Relaxed structures: P42/mnm IrO2(100) on Fm-3m CdF2(110)

3 cells of IrO2(100) on 2 of CdF2(110), with [01-1] along [001]; the film is strained by −1.7% and −1.8% in the plane and +2.3% along its normal. The learned potential PET-MAD placed the film on the substrate, for up to three pairs of terminations. DFT then relaxed up to 6 Å on each side of the interface, with the rest of the substrate held and the rest of the film rigid, and the same atoms of each slab alone.

The interface (20 Cd, 40 F, 18 Ir and 36 O atoms), relaxed in r2SCAN+rVV10:
114
Lattice="0 5.3784 0 -7.6063 0 0 0 0 46.08" pbc="T T F"
F -7.603 1.417 6.737
F -3.8 1.417 6.737
F -3.805 3.964 6.73
F -0.002 3.964 6.73
Cd -5.704 2.69 6.928
Cd -1.9 2.69 6.928
Cd -3.804 5.378 8.578
Cd -0.001 5.378 8.578
F -5.705 1.318 8.71
F -1.901 1.318 8.71
F -5.707 4.059 8.713
F -1.903 4.059 8.713
F -3.804 1.342 10.558
F -0.001 1.342 10.558
Cd -5.706 2.689 10.594
Cd -1.903 2.689 10.594
F -3.805 4.034 10.558
F -0.002 4.034 10.558
Cd -3.803 0 12.459
Cd 0 0 12.459
F -5.705 1.345 12.459
F -1.902 1.345 12.459
F -5.705 4.034 12.459
F -1.902 4.034 12.459
F -3.803 1.345 14.361
F 0 1.345 14.361
Cd -5.705 2.689 14.361
Cd -1.902 2.689 14.361
F -3.803 4.034 14.361
F 0 4.034 14.361
Cd -3.803 0 16.262
Cd 0 0 16.262
F -5.705 1.345 16.262
F -1.902 1.345 16.262
F -5.705 4.034 16.262
F -1.902 4.034 16.262
F -3.803 1.345 18.164
F 0 1.345 18.164
Cd -5.705 2.689 18.164
Cd -1.902 2.689 18.164
F -3.803 4.034 18.164
F 0 4.034 18.164
F -1.916 1.37 19.988
F -5.706 3.994 20.011
F -5.698 1.269 20.087
F -1.912 4.076 20.128
Cd -3.797 5.37 20.106
Cd -0.012 5.373 20.09
Cd -5.687 2.556 21.894
F -0.288 1.238 22.02
Cd -1.867 2.775 21.951
F -7.4 3.93 22.005
F -3.515 1.339 22.056
F -4.073 4.034 22.064
F -5.705 0.889 23.22
F -1.954 4.315 23.483
Cd -7.522 5.183 23.932
Cd -3.825 0.008 23.962
F -5.62 4.78 25.214
F -0.649 1.381 25.272
O -0.489 4.091 25.848
O -3.076 0.484 25.904
O -5.525 2.284 25.904
Ir -1.306 0.259 26.794
Ir -6.377 3.802 26.803
Ir -3.887 2.012 26.865
O -7.142 0.061 27.649
O -2.091 1.853 27.671
O -4.612 3.637 27.693
O -7.152 2.743 28.224
O -2.064 4.531 28.215
O -4.605 0.955 28.278
Ir -6.4 1.128 29.095
Ir -1.316 2.922 29.082
Ir -3.839 4.708 29.097
O -0.556 1.316 29.962
O -3.081 3.105 29.965
O -5.618 4.902 29.968
O -3.081 0.418 30.527
O -5.626 2.208 30.532
O -0.547 4.003 30.524
Ir -1.316 0.228 31.396
Ir -3.853 2.022 31.396
Ir -6.387 3.815 31.397
O -7.155 0.04 32.264
O -2.084 1.833 32.264
O -4.619 3.625 32.264
O -4.619 0.938 32.822
O -7.155 2.731 32.822
O -2.084 4.524 32.822
Ir -6.389 1.129 33.687
Ir -1.318 2.922 33.687
Ir -3.854 4.715 33.687
O -0.558 1.308 34.551
O -3.094 3.101 34.551
O -5.629 4.894 34.551
O -3.096 0.41 35.128
O -5.632 2.203 35.128
O -0.561 3.996 35.128
Ir -1.315 0.24 35.992
Ir -3.85 2.033 35.992
Ir -6.386 3.826 35.992
O -7.119 0.1 36.815
O -2.048 1.893 36.815
O -4.584 3.686 36.815
O -4.607 0.968 37.434
O -7.142 2.761 37.434
O -2.071 4.554 37.434
Ir -6.413 1.103 38.296
Ir -1.343 2.896 38.296
Ir -3.878 4.689 38.296
O -0.383 1.564 39.318
O -2.919 3.357 39.318
O -5.454 5.149 39.318

The strained slab of P42/mnm IrO2(100) alone (18 Ir and 36 O atoms), relaxed in r2SCAN+rVV10:
54
Lattice="0 5.3784 0 -7.6063 0 0 0 0 26.88" pbc="T T F"
O -3.013 0.533 6.768
O -5.549 2.326 6.768
O -0.478 4.118 6.768
Ir -1.345 0.201 7.691
Ir -3.881 1.995 7.691
Ir -6.417 3.787 7.691
O -7.123 0.096 8.506
O -2.052 1.889 8.505
O -4.588 3.682 8.505
O -4.563 1.023 9.224
O -7.099 2.815 9.224
O -2.028 4.608 9.224
Ir -6.397 1.119 9.986
Ir -1.326 2.912 9.986
Ir -3.862 4.705 9.986
O -0.578 1.284 10.841
O -3.113 3.077 10.841
O -5.649 4.87 10.841
O -3.108 0.394 11.448
O -5.644 2.187 11.449
O -0.573 3.98 11.448
Ir -1.329 0.22 12.296
Ir -3.865 2.012 12.296
Ir -6.401 3.805 12.296
O -7.165 0.033 13.163
O -2.094 1.826 13.163
O -4.63 3.618 13.163
O -4.63 0.931 13.72
O -7.166 2.724 13.72
O -2.095 4.517 13.72
Ir -6.4 1.123 14.585
Ir -1.329 2.915 14.585
Ir -3.865 4.708 14.585
O -0.569 1.302 15.449
O -3.104 3.094 15.449
O -5.64 4.887 15.449
O -3.107 0.403 16.027
O -5.642 2.196 16.027
O -0.571 3.989 16.027
Ir -1.326 0.234 16.891
Ir -3.861 2.026 16.891
Ir -6.396 3.819 16.891
O -7.13 0.093 17.713
O -2.059 1.886 17.713
O -4.594 3.679 17.713
O -4.617 0.962 18.332
O -7.153 2.754 18.332
O -2.082 4.547 18.332
Ir -6.424 1.096 19.194
Ir -1.353 2.889 19.194
Ir -3.889 4.682 19.194
O -0.394 1.557 20.216
O -2.929 3.35 20.216
O -5.465 5.142 20.216
